Relaxed structures from a DFT study of an adlayer of atomic C on Si-terminated C49-TiSi2(021) (axes a < c < b)

They can include metastable forms and reference structures, such as a clean host or a free molecule. Learned potentials proposed many of the starting structures, and made any amorphous part.

A slab (C11Si60Ti30), relaxed in rev-vdW-DF2 with the first 50 atoms held:
101
Lattice="11.7086 0 0 -1.6479 11.592 0 0 0 22.5" pbc="T T F"
Si 1.822 2.099 6
Si 10.859 4.418 6
Si 8.188 6.736 6
Si 5.517 9.055 6
Si 2.845 11.373 6
Si 8.806 2.053 6.371
Si 6.135 4.371 6.371
Si 3.464 6.689 6.371
Si 0.793 9.008 6.371
Si 9.83 11.326 6.371
Ti 7.108 0.096 7.026
Ti 4.437 2.414 7.026
Ti 1.766 4.732 7.026
Ti -0.906 7.051 7.026
Ti 8.132 9.369 7.026
Ti 11.299 2.226 7.299
Ti 8.627 4.544 7.299
Ti 5.956 6.863 7.299
Ti 3.285 9.181 7.299
Ti 0.614 11.499 7.299
Si 9.6 0.269 7.954
Si 6.929 2.587 7.954
Si 4.258 4.906 7.954
Si 1.586 7.224 7.954
Si -1.085 9.543 7.954
Si 4.876 0.222 8.325
Si 2.205 2.541 8.325
Si -0.466 4.859 8.325
Si 8.571 7.177 8.325
Si 5.9 9.496 8.325
Si 0.732 0.844 9.162
Si 9.77 3.162 9.162
Si 7.098 5.481 9.162
Si 4.427 7.799 9.162
Si 1.756 10.117 9.162
Si 7.717 0.797 9.533
Si 5.045 3.115 9.533
Si 2.374 5.434 9.533
Si -0.297 7.752 9.533
Si 8.74 10.07 9.533
Ti 3.347 1.158 10.188
Ti 0.676 3.477 10.188
Ti 9.713 5.795 10.188
Ti 7.042 8.114 10.188
Ti 4.371 10.432 10.188
Ti 10.209 0.97 10.46
Ti 7.538 3.289 10.46
Ti 4.866 5.607 10.46
Ti 2.195 7.926 10.46
Ti -0.476 10.244 10.46
Si 5.834 1.371 11.095
Si 3.136 3.698 11.075
Si 9.516 8.268 11.12
Si 6.918 10.585 11.132
Si 0.511 5.962 11.175
Si 1.119 1.271 11.525
Si 10.133 3.607 11.482
Si 7.491 5.907 11.483
Si 4.839 8.213 11.475
Si 2.144 10.556 11.513
Si 8.649 1.908 12.318
Si 6.028 4.21 12.305
Si 9.698 11.206 12.328
Si 3.337 6.609 12.373
Si 0.72 8.872 12.383
Si 5.053 11.249 12.473
Si 3.979 1.932 12.552
Si 1.283 4.174 12.785
Si 10.333 6.48 12.775
Si 7.574 8.832 12.84
Ti 11.18 2.244 13.439
Ti 8.617 4.511 13.438
Ti 3.835 4.425 13.492
Ti 5.965 6.76 13.468
Ti 3.479 9.242 13.455
Ti 6.408 2.07 13.633
Ti 1.176 6.75 13.642
Ti 10.166 9.058 13.559
Ti 7.528 11.412 13.632
Ti 0.771 11.453 13.652
C 4.181 1.343 14.335
C 4.83 10.9 14.259
Si 8.633 7.255 14.466
C 1.163 1.482 14.616
Si -0.327 4.949 14.558
Si 2.674 2.462 14.669
C 10.165 3.687 14.748
C 4.75 8.042 14.694
C 7.553 5.899 14.768
Si 5.928 9.42 14.786
C 2.08 10.095 14.846
C 4.794 5.109 15.142
Si 3.682 6.591 15.076
Si 0.62 9.059 15.113
C -0.833 10.203 15.099
Si 3.25 11.423 15.101
Si 0.021 0.232 15.24
C 9.996 0.819 15.215
C 7.349 2.94 15.227
Si 6.516 4.565 15.326
Si 9.1 2.408 15.383

A slab (C11Si60Ti30), relaxed in rev-vdW-DF2 with the first 50 atoms held:
101
Lattice="11.7086 0 0 -1.6479 11.592 0 0 0 22.5" pbc="T T F"
Si 1.822 2.099 6
Si 10.859 4.418 6
Si 8.188 6.736 6
Si 5.517 9.055 6
Si 2.845 11.373 6
Si 8.806 2.053 6.371
Si 6.135 4.371 6.371
Si 3.464 6.689 6.371
Si 0.793 9.008 6.371
Si 9.83 11.326 6.371
Ti 7.108 0.096 7.026
Ti 4.437 2.414 7.026
Ti 1.766 4.732 7.026
Ti -0.906 7.051 7.026
Ti 8.132 9.369 7.026
Ti 11.299 2.226 7.299
Ti 8.627 4.544 7.299
Ti 5.956 6.863 7.299
Ti 3.285 9.181 7.299
Ti 0.614 11.499 7.299
Si 9.6 0.269 7.954
Si 6.929 2.587 7.954
Si 4.258 4.906 7.954
Si 1.586 7.224 7.954
Si -1.085 9.543 7.954
Si 4.876 0.222 8.325
Si 2.205 2.541 8.325
Si -0.466 4.859 8.325
Si 8.571 7.177 8.325
Si 5.9 9.496 8.325
Si 0.732 0.844 9.162
Si 9.77 3.162 9.162
Si 7.098 5.481 9.162
Si 4.427 7.799 9.162
Si 1.756 10.117 9.162
Si 7.717 0.797 9.533
Si 5.045 3.115 9.533
Si 2.374 5.434 9.533
Si -0.297 7.752 9.533
Si 8.74 10.07 9.533
Ti 3.347 1.158 10.188
Ti 0.676 3.477 10.188
Ti 9.713 5.795 10.188
Ti 7.042 8.114 10.188
Ti 4.371 10.432 10.188
Ti 10.209 0.97 10.46
Ti 7.538 3.289 10.46
Ti 4.866 5.607 10.46
Ti 2.195 7.926 10.46
Ti -0.476 10.244 10.46
Si 5.841 1.339 11.116
Si 3.123 3.726 11.111
Si 9.582 8.25 11.067
Si 6.895 10.619 11.107
Si 0.478 5.947 11.173
Si 1.134 1.273 11.523
Si 10.141 3.561 11.487
Si 7.473 5.898 11.523
Si 4.793 8.275 11.485
Si 2.149 10.575 11.517
Si 8.647 1.833 12.333
Si 3.323 6.595 12.335
Si 9.742 11.185 12.314
Si 5.973 4.221 12.35
Si 0.735 8.894 12.376
Si 7.739 8.861 12.521
Si 5.064 11.184 12.549
Si 3.971 1.967 12.554
Si 1.279 4.16 12.793
Si 10.262 6.449 12.757
Ti 11.21 2.184 13.455
Ti 8.629 4.301 13.481
Ti 3.812 4.454 13.544
Ti 5.875 7.114 13.495
Ti 10.195 8.996 13.499
Ti 3.303 9.171 13.461
Ti 6.351 2.038 13.643
Ti 1.072 6.753 13.581
Ti 7.616 11.272 13.606
Ti 0.743 11.459 13.647
C 4.154 1.33 14.315
C 7.166 8.926 14.304
C 7.434 5.897 14.385
C 4.768 10.903 14.354
Si -0.392 4.973 14.521
Si 8.372 7.463 14.646
C 1.175 1.423 14.678
Si 2.659 2.464 14.711
C 10.238 3.625 14.808
Si 3.346 6.708 14.799
Si 6.363 4.448 14.943
C 4.523 8.02 14.941
C 1.977 10.117 14.904
C 7.489 2.95 15.065
Si 0.574 9.003 15.094
Si 5.586 9.413 15.059
C -0.919 10.102 15.111
Si 3.16 11.413 15.089
C 10.006 0.738 15.197
Si 0.029 0.171 15.284
Si 9.172 2.345 15.418

A slab (C13Si60Ti30), relaxed in rev-vdW-DF2 with the first 50 atoms held:
103
Lattice="11.7086 0 0 -1.6479 11.592 0 0 0 22.5" pbc="T T F"
Si 1.822 2.099 6
Si 10.859 4.418 6
Si 8.188 6.736 6
Si 5.517 9.055 6
Si 2.845 11.373 6
Si 8.806 2.053 6.371
Si 6.135 4.371 6.371
Si 3.464 6.689 6.371
Si 0.793 9.008 6.371
Si 9.83 11.326 6.371
Ti 7.108 0.096 7.026
Ti 4.437 2.414 7.026
Ti 1.766 4.732 7.026
Ti -0.906 7.051 7.026
Ti 8.132 9.369 7.026
Ti 11.299 2.226 7.299
Ti 8.627 4.544 7.299
Ti 5.956 6.863 7.299
Ti 3.285 9.181 7.299
Ti 0.614 11.499 7.299
Si 9.6 0.269 7.954
Si 6.929 2.587 7.954
Si 4.258 4.906 7.954
Si 1.586 7.224 7.954
Si -1.085 9.543 7.954
Si 4.876 0.222 8.325
Si 2.205 2.541 8.325
Si -0.466 4.859 8.325
Si 8.571 7.177 8.325
Si 5.9 9.496 8.325
Si 0.732 0.844 9.162
Si 9.77 3.162 9.162
Si 7.098 5.481 9.162
Si 4.427 7.799 9.162
Si 1.756 10.117 9.162
Si 7.717 0.797 9.533
Si 5.045 3.115 9.533
Si 2.374 5.434 9.533
Si -0.297 7.752 9.533
Si 8.74 10.07 9.533
Ti 3.347 1.158 10.188
Ti 0.676 3.477 10.188
Ti 9.713 5.795 10.188
Ti 7.042 8.114 10.188
Ti 4.371 10.432 10.188
Ti 10.209 0.97 10.46
Ti 7.538 3.289 10.46
Ti 4.866 5.607 10.46
Ti 2.195 7.926 10.46
Ti -0.476 10.244 10.46
Si 5.802 1.387 11.083
Si 3.131 3.608 11.146
Si 0.556 5.94 11.084
Si 9.563 8.301 11.112
Si 6.872 10.637 11.112
Si 1.094 1.261 11.496
Si 10.139 3.606 11.524
Si 7.49 5.956 11.51
Si 4.844 8.254 11.511
Si 2.143 10.546 11.525
Si 8.67 1.933 12.333
Si 0.693 8.855 12.333
Si 9.667 11.138 12.334
Si 6.035 4.311 12.371
Si 3.419 6.582 12.371
Si 10.422 6.547 12.536
Si 7.719 8.894 12.518
Si 5.014 11.241 12.537
Si 3.937 1.782 12.767
Si 1.208 4.15 12.768
Ti 11.246 2.087 13.47
Ti 6.46 2.154 13.537
Ti 1.224 6.7 13.539
Ti 5.983 6.89 13.493
Ti 0.482 11.429 13.469
Ti 3.804 4.384 13.581
Ti 8.572 4.763 13.583
Ti 10.239 8.975 13.641
Ti 3.513 9.155 13.585
Ti 7.444 11.401 13.64
C 9.886 6.672 14.329
C 7.554 8.698 14.34
C 5.218 10.722 14.329
Si 2.242 2.584 14.396
C 10.19 3.667 14.637
C 2.198 10.605 14.632
Si 5.271 0.126 14.681
Si -0.615 5.233 14.683
C 1.126 1.298 14.789
C 7.225 5.82 14.907
C 4.75 7.969 14.908
Si 8.314 7.19 15.108
Si 5.953 9.239 15.106
C 10.022 0.75 15.193
Si 9.072 2.368 15.239
C 7.284 2.935 15.215
C 1.884 7.626 15.215
Si 1.069 9.316 15.236
C -0.667 10.028 15.192
Si 6.173 4.438 15.265
C 4.396 5.063 15.338
Si 3.527 6.734 15.264
Si 0.037 0.042 15.43

A slab (C13Si60Ti30), relaxed in rev-vdW-DF2 with the first 50 atoms held:
103
Lattice="11.7086 0 0 -1.6479 11.592 0 0 0 22.5" pbc="T T F"
Si 1.822 2.099 6
Si 10.859 4.418 6
Si 8.188 6.736 6
Si 5.517 9.055 6
Si 2.845 11.373 6
Si 8.806 2.053 6.371
Si 6.135 4.371 6.371
Si 3.464 6.689 6.371
Si 0.793 9.008 6.371
Si 9.83 11.326 6.371
Ti 7.108 0.096 7.026
Ti 4.437 2.414 7.026
Ti 1.766 4.732 7.026
Ti -0.906 7.051 7.026
Ti 8.132 9.369 7.026
Ti 11.299 2.226 7.299
Ti 8.627 4.544 7.299
Ti 5.956 6.863 7.299
Ti 3.285 9.181 7.299
Ti 0.614 11.499 7.299
Si 9.6 0.269 7.954
Si 6.929 2.587 7.954
Si 4.258 4.906 7.954
Si 1.586 7.224 7.954
Si -1.085 9.543 7.954
Si 4.876 0.222 8.325
Si 2.205 2.541 8.325
Si -0.466 4.859 8.325
Si 8.571 7.177 8.325
Si 5.9 9.496 8.325
Si 0.732 0.844 9.162
Si 9.77 3.162 9.162
Si 7.098 5.481 9.162
Si 4.427 7.799 9.162
Si 1.756 10.117 9.162
Si 7.717 0.797 9.533
Si 5.045 3.115 9.533
Si 2.374 5.434 9.533
Si -0.297 7.752 9.533
Si 8.74 10.07 9.533
Ti 3.347 1.158 10.188
Ti 0.676 3.477 10.188
Ti 9.713 5.795 10.188
Ti 7.042 8.114 10.188
Ti 4.371 10.432 10.188
Ti 10.209 0.97 10.46
Ti 7.538 3.289 10.46
Ti 4.866 5.607 10.46
Ti 2.195 7.926 10.46
Ti -0.476 10.244 10.46
Si 5.789 1.377 11.128
Si 3.235 3.598 11.088
Si 0.513 5.968 11.1
Si 6.84 10.604 11.125
Si 9.554 8.338 11.158
Si 1.044 1.279 11.542
Si 10.132 3.589 11.533
Si 7.576 5.973 11.475
Si 2.138 10.551 11.502
Si 4.817 8.24 11.551
Si 6.114 4.25 12.193
Si 8.644 1.892 12.333
Si 0.638 8.892 12.319
Si 3.39 6.563 12.393
Si 1.456 4.257 12.601
Si 10.337 6.558 12.56
Si 7.695 8.816 12.591
Si 4.918 11.164 12.613
Si 9.622 11.363 12.688
Si 3.934 1.852 12.806
Ti 5.997 6.642 13.317
Ti 4.043 4.37 13.435
Ti 8.53 4.516 13.422
Ti 0.638 11.424 13.431
Ti 6.447 2.165 13.533
Ti 1.128 6.7 13.533
Ti 3.174 9.204 13.484
Ti 11.352 2.463 13.631
Ti 7.241 11.238 13.607
Ti 10.223 9.036 13.667
C 6.264 4.406 14.101
C 0.675 4.569 14.307
C 9.792 6.321 14.32
C 7.478 8.177 14.318
C 5.162 10.221 14.345
C 10.574 0.6 14.482
C 2.26 10.793 14.711
Si 5.54 0.009 14.775
C 1.466 1.775 14.857
Si 9.036 1.822 14.888
Si 2.091 3.512 14.945
C 9.706 3.467 14.918
Si 10.738 4.893 15.004
C 1.971 7.902 15.036
Si 5.846 8.659 15.011
C -0.506 10.19 15.133
Si 3.267 6.65 15.203
Si 0.506 0.314 15.338
C 5.054 7.05 15.315
C 3.455 4.768 15.428
Si 8.332 6.865 15.368
Si 1.195 9.536 15.414
Si 5.407 5.141 15.642

A slab (C13Si60Ti30), relaxed in rev-vdW-DF2 with the first 50 atoms held:
103
Lattice="11.7086 0 0 -1.6479 11.592 0 0 0 22.5" pbc="T T F"
Si 1.822 2.099 6
Si 10.859 4.418 6
Si 8.188 6.736 6
Si 5.517 9.055 6
Si 2.845 11.373 6
Si 8.806 2.053 6.371
Si 6.135 4.371 6.371
Si 3.464 6.689 6.371
Si 0.793 9.008 6.371
Si 9.83 11.326 6.371
Ti 7.108 0.096 7.026
Ti 4.437 2.414 7.026
Ti 1.766 4.732 7.026
Ti -0.906 7.051 7.026
Ti 8.132 9.369 7.026
Ti 11.299 2.226 7.299
Ti 8.627 4.544 7.299
Ti 5.956 6.863 7.299
Ti 3.285 9.181 7.299
Ti 0.614 11.499 7.299
Si 9.6 0.269 7.954
Si 6.929 2.587 7.954
Si 4.258 4.906 7.954
Si 1.586 7.224 7.954
Si -1.085 9.543 7.954
Si 4.876 0.222 8.325
Si 2.205 2.541 8.325
Si -0.466 4.859 8.325
Si 8.571 7.177 8.325
Si 5.9 9.496 8.325
Si 0.732 0.844 9.162
Si 9.77 3.162 9.162
Si 7.098 5.481 9.162
Si 4.427 7.799 9.162
Si 1.756 10.117 9.162
Si 7.717 0.797 9.533
Si 5.045 3.115 9.533
Si 2.374 5.434 9.533
Si -0.297 7.752 9.533
Si 8.74 10.07 9.533
Ti 3.347 1.158 10.188
Ti 0.676 3.477 10.188
Ti 9.713 5.795 10.188
Ti 7.042 8.114 10.188
Ti 4.371 10.432 10.188
Ti 10.209 0.97 10.46
Ti 7.538 3.289 10.46
Ti 4.866 5.607 10.46
Ti 2.195 7.926 10.46
Ti -0.476 10.244 10.46
Si 5.776 1.386 11.124
Si 3.231 3.599 11.088
Si 0.512 5.957 11.102
Si 9.561 8.319 11.147
Si 6.858 10.612 11.125
Si 1.067 1.309 11.546
Si 10.139 3.596 11.521
Si 7.494 5.953 11.475
Si 4.818 8.242 11.531
Si 2.155 10.531 11.535
Si 6.072 4.247 12.333
Si 3.358 6.551 12.337
Si 0.693 8.838 12.327
Si 8.669 1.92 12.36
Si 9.674 11.211 12.377
Si 1.367 4.157 12.568
Si 10.36 6.572 12.57
Si 7.716 8.85 12.58
Si 4.963 11.175 12.581
Si 3.909 1.871 12.813
Ti 8.534 4.646 13.409
Ti 6.007 6.737 13.428
Ti 6.469 2.047 13.51
Ti 3.839 4.408 13.491
Ti 0.555 11.476 13.469
Ti 1.143 6.582 13.585
Ti 10.307 9.132 13.599
Ti 7.337 11.282 13.642
Ti 11.152 2.326 13.682
Ti 3.391 8.988 13.697
C 0.485 4.429 14.216
C 5.204 10.415 14.314
C 9.883 6.394 14.364
C 7.447 8.429 14.373
C 2.254 10.655 14.603
Si 5.427 0.042 14.71
C 1.375 1.642 14.815
Si 6.147 4.165 14.811
Si 1.885 3.418 14.903
C 9.584 3.474 14.854
C 7.145 5.608 14.921
C 10.296 0.641 14.96
C 4.626 7.57 14.963
Si 8.855 1.852 15.062
Si 10.662 4.871 15.07
Si 8.278 6.943 15.051
C 1.755 7.76 15.148
Si 5.809 8.886 15.067
C -0.578 10.198 15.175
C 3.119 4.772 15.335
Si 1.093 9.46 15.293
Si 0.329 0.272 15.398
Si 3.168 6.604 15.401

A slab (C13Si60Ti30), relaxed in rev-vdW-DF2 with the first 50 atoms held:
103
Lattice="11.7086 0 0 -1.6479 11.592 0 0 0 22.5" pbc="T T F"
Si 1.822 2.099 6
Si 10.859 4.418 6
Si 8.188 6.736 6
Si 5.517 9.055 6
Si 2.845 11.373 6
Si 8.806 2.053 6.371
Si 6.135 4.371 6.371
Si 3.464 6.689 6.371
Si 0.793 9.008 6.371
Si 9.83 11.326 6.371
Ti 7.108 0.096 7.026
Ti 4.437 2.414 7.026
Ti 1.766 4.732 7.026
Ti -0.906 7.051 7.026
Ti 8.132 9.369 7.026
Ti 11.299 2.226 7.299
Ti 8.627 4.544 7.299
Ti 5.956 6.863 7.299
Ti 3.285 9.181 7.299
Ti 0.614 11.499 7.299
Si 9.6 0.269 7.954
Si 6.929 2.587 7.954
Si 4.258 4.906 7.954
Si 1.586 7.224 7.954
Si -1.085 9.543 7.954
Si 4.876 0.222 8.325
Si 2.205 2.541 8.325
Si -0.466 4.859 8.325
Si 8.571 7.177 8.325
Si 5.9 9.496 8.325
Si 0.732 0.844 9.162
Si 9.77 3.162 9.162
Si 7.098 5.481 9.162
Si 4.427 7.799 9.162
Si 1.756 10.117 9.162
Si 7.717 0.797 9.533
Si 5.045 3.115 9.533
Si 2.374 5.434 9.533
Si -0.297 7.752 9.533
Si 8.74 10.07 9.533
Ti 3.347 1.158 10.188
Ti 0.676 3.477 10.188
Ti 9.713 5.795 10.188
Ti 7.042 8.114 10.188
Ti 4.371 10.432 10.188
Ti 10.209 0.97 10.46
Ti 7.538 3.289 10.46
Ti 4.866 5.607 10.46
Ti 2.195 7.926 10.46
Ti -0.476 10.244 10.46
Si 5.79 1.375 11.145
Si 3.227 3.6 11.086
Si 0.511 5.962 11.101
Si 9.547 8.331 11.147
Si 6.852 10.605 11.13
Si 10.132 3.586 11.542
Si 7.556 5.975 11.469
Si 2.138 10.555 11.508
Si 1.059 1.295 11.551
Si 4.806 8.24 11.552
Si 6.091 4.242 12.191
Si 0.652 8.878 12.314
Si 8.649 1.91 12.379
Si 3.374 6.561 12.388
Si 9.68 11.219 12.437
Si 1.413 4.211 12.607
Si 10.326 6.562 12.555
Si 7.698 8.812 12.6
Si 4.963 11.165 12.642
Si 3.931 1.848 12.811
Ti 5.978 6.639 13.314
Ti 4.004 4.369 13.43
Ti 8.494 4.551 13.402
Ti 0.612 11.428 13.44
Ti 1.114 6.673 13.537
Ti 3.161 9.195 13.498
Ti 6.447 2.172 13.56
Ti 10.238 9.064 13.635
Ti 7.354 11.282 13.617
Ti 11.251 2.34 13.701
C 6.235 4.422 14.097
C 0.629 4.546 14.307
C 9.79 6.343 14.318
C 7.439 8.16 14.316
C 5.153 10.228 14.363
C 2.248 10.794 14.712
Si 5.529 0.014 14.784
C 10.403 0.651 14.863
C 1.413 1.745 14.859
Si 2.048 3.488 14.93
C 9.589 3.508 14.912
Si 10.691 4.883 14.988
C 1.927 7.907 15.034
Si 5.82 8.655 15.013
Si 8.956 1.842 15.05
C -0.536 10.215 15.107
Si 3.22 6.652 15.22
C 5.009 7.054 15.309
Si 0.428 0.313 15.374
C 3.41 4.765 15.424
Si 8.317 6.866 15.363
Si 1.162 9.554 15.423
Si 5.363 5.142 15.633

A slab (C15Si60Ti30), relaxed in rev-vdW-DF2 with the first 50 atoms held:
105
Lattice="11.7086 0 0 -1.6479 11.592 0 0 0 22.5" pbc="T T F"
Si 1.822 2.099 6
Si 10.859 4.418 6
Si 8.188 6.736 6
Si 5.517 9.055 6
Si 2.845 11.373 6
Si 8.806 2.053 6.371
Si 6.135 4.371 6.371
Si 3.464 6.689 6.371
Si 0.793 9.008 6.371
Si 9.83 11.326 6.371
Ti 7.108 0.096 7.026
Ti 4.437 2.414 7.026
Ti 1.766 4.732 7.026
Ti -0.906 7.051 7.026
Ti 8.132 9.369 7.026
Ti 11.299 2.226 7.299
Ti 8.627 4.544 7.299
Ti 5.956 6.863 7.299
Ti 3.285 9.181 7.299
Ti 0.614 11.499 7.299
Si 9.6 0.269 7.954
Si 6.929 2.587 7.954
Si 4.258 4.906 7.954
Si 1.586 7.224 7.954
Si -1.085 9.543 7.954
Si 4.876 0.222 8.325
Si 2.205 2.541 8.325
Si -0.466 4.859 8.325
Si 8.571 7.177 8.325
Si 5.9 9.496 8.325
Si 0.732 0.844 9.162
Si 9.77 3.162 9.162
Si 7.098 5.481 9.162
Si 4.427 7.799 9.162
Si 1.756 10.117 9.162
Si 7.717 0.797 9.533
Si 5.045 3.115 9.533
Si 2.374 5.434 9.533
Si -0.297 7.752 9.533
Si 8.74 10.07 9.533
Ti 3.347 1.158 10.188
Ti 0.676 3.477 10.188
Ti 9.713 5.795 10.188
Ti 7.042 8.114 10.188
Ti 4.371 10.432 10.188
Ti 10.209 0.97 10.46
Ti 7.538 3.289 10.46
Ti 4.866 5.607 10.46
Ti 2.195 7.926 10.46
Ti -0.476 10.244 10.46
Si 5.862 1.358 10.997
Si 3.2 3.642 11.057
Si 0.527 5.951 11.109
Si 9.534 8.305 11.117
Si 6.882 10.62 11.079
Si 1.053 1.328 11.538
Si 10.141 3.634 11.533
Si 7.504 5.924 11.512
Si 4.853 8.197 11.517
Si 2.082 10.547 11.786
Si 0.477 8.65 12.242
Si 3.394 6.506 12.347
Si 8.684 1.96 12.378
Si 6.036 4.258 12.369
Si 9.677 11.252 12.401
Si 4.031 1.839 12.55
Si 1.32 4.186 12.533
Si 7.688 8.866 12.517
Si 5.023 11.207 12.507
Si 10.395 6.559 12.552
Ti 6.429 2.056 13.482
Ti 8.556 4.545 13.529
Ti 6.033 6.725 13.503
Ti 11.071 2.326 13.599
Ti 3.81 4.255 13.571
Ti 1.249 6.633 13.593
Ti 3.647 8.923 13.643
Ti 10.109 9.087 13.626
Ti 7.377 11.354 13.595
Ti 2.006 0.416 13.759
C 2.108 10.547 13.812
C 3.048 2.263 13.986
C 5.195 10.483 14.223
C 0.826 4.425 14.339
C 10.038 6.361 14.363
C 7.767 8.534 14.356
Si 3.594 11.58 14.504
Si 0.979 9.304 14.724
C 7.259 5.634 14.928
Si 1.724 2.919 15.007
C 9.815 3.465 14.967
C 2.125 7.821 15.04
C 4.955 7.808 15.021
Si 6.112 9.114 15.006
Si 10.879 4.857 15.058
Si 8.426 6.94 15.07
C -0.628 10.246 15.062
C 0.677 1.518 15.153
C 9.681 0.499 15.339
Si 8.734 2.105 15.346
C 6.989 2.718 15.298
Si 6.093 4.34 15.312
Si 3.626 6.696 15.32
Si 11.486 0.029 15.401
C 4.339 4.976 15.364

A slab (C15Si60Ti30), relaxed in rev-vdW-DF2 with the first 50 atoms held:
105
Lattice="11.7086 0 0 -1.6479 11.592 0 0 0 22.5" pbc="T T F"
Si 1.822 2.099 6
Si 10.859 4.418 6
Si 8.188 6.736 6
Si 5.517 9.055 6
Si 2.845 11.373 6
Si 8.806 2.053 6.371
Si 6.135 4.371 6.371
Si 3.464 6.689 6.371
Si 0.793 9.008 6.371
Si 9.83 11.326 6.371
Ti 7.108 0.096 7.026
Ti 4.437 2.414 7.026
Ti 1.766 4.732 7.026
Ti -0.906 7.051 7.026
Ti 8.132 9.369 7.026
Ti 11.299 2.226 7.299
Ti 8.627 4.544 7.299
Ti 5.956 6.863 7.299
Ti 3.285 9.181 7.299
Ti 0.614 11.499 7.299
Si 9.6 0.269 7.954
Si 6.929 2.587 7.954
Si 4.258 4.906 7.954
Si 1.586 7.224 7.954
Si -1.085 9.543 7.954
Si 4.876 0.222 8.325
Si 2.205 2.541 8.325
Si -0.466 4.859 8.325
Si 8.571 7.177 8.325
Si 5.9 9.496 8.325
Si 0.732 0.844 9.162
Si 9.77 3.162 9.162
Si 7.098 5.481 9.162
Si 4.427 7.799 9.162
Si 1.756 10.117 9.162
Si 7.717 0.797 9.533
Si 5.045 3.115 9.533
Si 2.374 5.434 9.533
Si -0.297 7.752 9.533
Si 8.74 10.07 9.533
Ti 3.347 1.158 10.188
Ti 0.676 3.477 10.188
Ti 9.713 5.795 10.188
Ti 7.042 8.114 10.188
Ti 4.371 10.432 10.188
Ti 10.209 0.97 10.46
Ti 7.538 3.289 10.46
Ti 4.866 5.607 10.46
Ti 2.195 7.926 10.46
Ti -0.476 10.244 10.46
Si 5.815 1.38 11.111
Si 3.181 3.609 11.054
Si 0.471 5.965 11.125
Si 6.876 10.601 11.126
Si 9.546 8.303 11.201
Si 10.182 3.58 11.52
Si 7.506 5.923 11.45
Si 4.815 8.264 11.481
Si 2.188 10.527 11.542
Si 1.097 1.294 11.556
Si 8.752 1.867 12.287
Si 3.306 6.636 12.264
Si 0.732 8.902 12.374
Si 9.713 11.258 12.42
Si 6.059 4.224 12.516
Si 1.289 4.155 12.616
Si 4.939 11.133 12.567
Si 10.296 6.586 12.74
Si 7.745 8.839 12.735
Si 3.933 1.819 12.838
Ti 8.505 4.418 13.318
Ti 5.904 6.742 13.281
Ti 3.695 4.547 13.357
Ti 0.715 11.487 13.512
Ti 6.718 1.936 13.639
Ti 1.112 6.623 13.582
Ti 3.403 8.958 13.642
Ti 10.343 9.226 13.645
Ti 7.31 11.32 13.649
Ti 11.193 2.228 13.697
C 5.026 3.057 13.722
C 5.339 10.084 14.069
C 0.478 4.462 14.332
C 7.361 7.947 14.33
C 9.559 5.984 14.365
C 6.628 5.045 14.485
C 1.42 1.684 14.838
C 9.477 3.187 14.898
Si 1.924 3.456 14.944
C 4.575 7.476 14.874
C 2.598 10.715 14.87
Si 4.327 11.361 14.95
C 10.395 0.458 15.063
Si 10.524 4.624 15.053
Si 7.893 6.356 15.121
Si 5.875 8.679 15.09
C 1.736 7.742 15.16
C -0.346 10.224 15.186
C 7.362 0.922 15.311
Si 0.471 0.241 15.412
Si 5.256 3.993 15.398
C 3.353 4.673 15.447
Si 3.138 6.542 15.366
Si 1.327 9.533 15.42
Si 9.021 1.573 15.56

A slab (C15Si60Ti30), relaxed in rev-vdW-DF2 with the first 50 atoms held:
105
Lattice="11.7086 0 0 -1.6479 11.592 0 0 0 22.5" pbc="T T F"
Si 1.822 2.099 6
Si 10.859 4.418 6
Si 8.188 6.736 6
Si 5.517 9.055 6
Si 2.845 11.373 6
Si 8.806 2.053 6.371
Si 6.135 4.371 6.371
Si 3.464 6.689 6.371
Si 0.793 9.008 6.371
Si 9.83 11.326 6.371
Ti 7.108 0.096 7.026
Ti 4.437 2.414 7.026
Ti 1.766 4.732 7.026
Ti -0.906 7.051 7.026
Ti 8.132 9.369 7.026
Ti 11.299 2.226 7.299
Ti 8.627 4.544 7.299
Ti 5.956 6.863 7.299
Ti 3.285 9.181 7.299
Ti 0.614 11.499 7.299
Si 9.6 0.269 7.954
Si 6.929 2.587 7.954
Si 4.258 4.906 7.954
Si 1.586 7.224 7.954
Si -1.085 9.543 7.954
Si 4.876 0.222 8.325
Si 2.205 2.541 8.325
Si -0.466 4.859 8.325
Si 8.571 7.177 8.325
Si 5.9 9.496 8.325
Si 0.732 0.844 9.162
Si 9.77 3.162 9.162
Si 7.098 5.481 9.162
Si 4.427 7.799 9.162
Si 1.756 10.117 9.162
Si 7.717 0.797 9.533
Si 5.045 3.115 9.533
Si 2.374 5.434 9.533
Si -0.297 7.752 9.533
Si 8.74 10.07 9.533
Ti 3.347 1.158 10.188
Ti 0.676 3.477 10.188
Ti 9.713 5.795 10.188
Ti 7.042 8.114 10.188
Ti 4.371 10.432 10.188
Ti 10.209 0.97 10.46
Ti 7.538 3.289 10.46
Ti 4.866 5.607 10.46
Ti 2.195 7.926 10.46
Ti -0.476 10.244 10.46
Si 5.867 1.335 11.121
Si 3.187 3.667 11.121
Si 0.481 6.001 11.098
Si 9.479 8.353 11.094
Si 6.881 10.598 11.086
Si 1.169 1.299 11.53
Si 10.223 3.585 11.537
Si 4.769 8.205 11.518
Si 2.129 10.534 11.529
Si 7.486 5.854 11.555
Si 5.995 4.16 12.333
Si 3.276 6.52 12.333
Si 8.76 1.938 12.354
Si 0.581 8.892 12.401
Si 9.771 11.242 12.364
Si 4.035 1.917 12.539
Si 1.346 4.255 12.537
Si 5.005 11.132 12.506
Si 10.309 6.64 12.583
Si 7.431 8.654 12.587
Ti 5.739 6.707 13.479
Ti 3.163 9.111 13.529
Ti 0.678 11.477 13.543
Ti 6.606 2.017 13.618
Ti -0.255 2.066 13.604
Ti 3.82 4.426 13.62
Ti 1.04 6.746 13.593
Ti 7.588 11.354 13.586
Ti 9.004 4.363 13.681
Ti 9.795 9.103 13.696
C 1.497 3.778 14.336
C 10.695 5.889 14.265
C 7.621 9.38 14.273
C 3.918 1.592 14.359
C 4.908 11.175 14.369
C 7.592 5.901 14.495
Si 9.1 6.894 14.737
C 4.737 8.206 14.759
Si 5.858 9.561 14.828
C 2.018 10.368 14.891
C 1.075 0.985 14.959
C 10.303 3.285 15.03
Si -0.116 4.465 15.005
Si 4.838 0.083 15.061
Si 2.297 2.246 15.081
C 7.388 2.994 15.229
Si 6.478 4.632 15.2
C 4.735 5.347 15.205
C 1.915 7.499 15.249
C 9.878 0.502 15.346
Si 0.883 9.066 15.32
C -0.882 9.676 15.325
Si 9.024 2.131 15.412
Si 3.691 6.894 15.389
Si 9.93 11.334 15.375
